Relaxed structures: LaNi4Au

One point defect at a time was put into LaNi4Au: Ni vacancy (6-fold site); Ni vacancy (8-fold site); La vacancy. The perfect cell has 36 atoms. Its lattice was held, and the atoms relaxed.

A neutral Ni vacancy (6-fold site) in LaNi4Au (P-6m2), 36-atom cell, spin-polarized, relaxed in PBEsol:
{"group": "R32", "cell": {"a": 8.844, "c": 24.184}, "sites": [["Au", "9d", 0, 0.3308, 0], ["Au", "9e", 0, 0.3427, 0.5], ["La", "9d", 0, 0.665, 0], ["La", "9e", 0, 0.6818, 0.5], ["Ni", "3a", 0, 0, 0], ["Ni", "6c", 0, 0, 0.1669], ["Ni", "6c", 0, 0, 0.3342], ["Ni", "18f", 0.0003, 0.1592, 0.4168], ["Ni", "18f", 0.0009, 0.1584, 0.9165], ["Ni", "18f", 0.001, 0.1586, 0.7497]]}

A neutral Ni vacancy (6-fold site) in LaNi4Au (P-6m2), 36-atom cell, spin-polarized, relaxed in r2SCAN (doubtful):
{"group": "R32", "cell": {"a": 8.94, "c": 24.254}, "sites": [["Au", "9d", 0, 0.3304, 0], ["Au", "9e", 0, 0.3398, 0.5], ["La", "9d", 0, 0.6648, 0], ["La", "9e", 0, 0.6799, 0.5], ["Ni", "3a", 0, 0, 0], ["Ni", "6c", 0, 0, 0.1669], ["Ni", "6c", 0, 0, 0.334], ["Ni", "18f", 0.0003, 0.158, 0.416], ["Ni", "18f", 0.0016, 0.1584, 0.7499], ["Ni", "18f", 0.0019, 0.1582, 0.9164]]}

A neutral Ni vacancy (8-fold site) in LaNi4Au (P-6m2), 36-atom cell, spin-polarized, relaxed in PBEsol:
{"group": "C2", "cell": {"a": 15.319, "b": 8.844, "c": 9.542, "beta": 122.35}, "sites": [["Au", "4c", 0.0781, 0.0919, 0.2339], ["Au", "4c", 0.0819, 0.5814, 0.749], ["Au", "4c", 0.25, 0.5816, 0.2538], ["La", "4c", 0.0831, 0.2486, 0.7477], ["La", "4c", 0.0842, 0.7552, 0.2532], ["La", "4c", 0.2493, 0.7485, 0.7493], ["Ni", "2b", 0, 0.7593, 0.5], ["Ni", "4c", 0.0775, 0.5016, 0.0003], ["Ni", "4c", 0.0777, 0.9995, 0.4935], ["Ni", "4c", 0.0847, 0.427, 0.2509], ["Ni", "4c", 0.0862, 0.9158, 0.7488], ["Ni", "4c", 0.0879, 0.9802, 0.9996], ["Ni", "4c", 0.088, 0.4954, 0.5009], ["Ni", "4c", 0.1652, 0.258, 0.4945], ["Ni", "4c", 0.1705, 0.7524, 0.0001], ["Ni", "4c", 0.2471, 0.9934, 0.9993], ["Ni", "4c", 0.2481, 0.4129, 0.7504], ["Ni", "4c", 0.2492, 0.498, 0.5074]]}

A neutral Ni vacancy (8-fold site) in LaNi4Au (P-6m2), 36-atom cell, spin-polarized, relaxed in r2SCAN (doubtful):
{"group": "C2", "cell": {"a": 15.484, "b": 8.94, "c": 9.592, "beta": 122.55}, "sites": [["Au", "4c", 0.0783, 0.5888, 0.7348], ["Au", "4c", 0.0825, 0.0819, 0.2489], ["Au", "4c", 0.2493, 0.5823, 0.2461], ["La", "4c", 0.0825, 0.7491, 0.2481], ["La", "4c", 0.0845, 0.2539, 0.754], ["La", "4c", 0.2495, 0.7489, 0.7493], ["Ni", "2a", 0, 0.26, 0], ["Ni", "4c", 0.0771, 0.0035, 0.5002], ["Ni", "4c", 0.0774, 0.4991, 0.9942], ["Ni", "4c", 0.0847, 0.9275, 0.751], ["Ni", "4c", 0.086, 0.4156, 0.2486], ["Ni", "4c", 0.088, 0.9951, 0.0006], ["Ni", "4c", 0.0881, 0.4789, 0.4996], ["Ni", "4c", 0.1646, 0.7583, 0.9935], ["Ni", "4c", 0.1711, 0.2534, 0.5001], ["Ni", "4c", 0.2463, 0.4941, 0.4994], ["Ni", "4c", 0.2478, 0.9129, 0.2497], ["Ni", "4c", 0.2484, 0.9974, 0.0063]]}

A neutral La vacancy in LaNi4Au (P-6m2), 36-atom cell, spin-polarized, relaxed in PBEsol:
{"group": "R32", "cell": {"a": 8.844, "c": 24.184}, "sites": [["Au", "9d", 0, 0.709, 0], ["Au", "9e", 0, 0.6656, 0.5], ["La", "3b", 0, 0, 0.5], ["La", "6c", 0, 0, 0.1504], ["La", "6c", 0, 0, 0.3305], ["Ni", "9d", 0, 0.3236, 0], ["Ni", "9e", 0, 0.3284, 0.5], ["Ni", "18f", 0.0007, 0.5023, 0.0799], ["Ni", "18f", 0.0135, 0.4939, 0.2497], ["Ni", "18f", 0.0153, 0.494, 0.418]]}
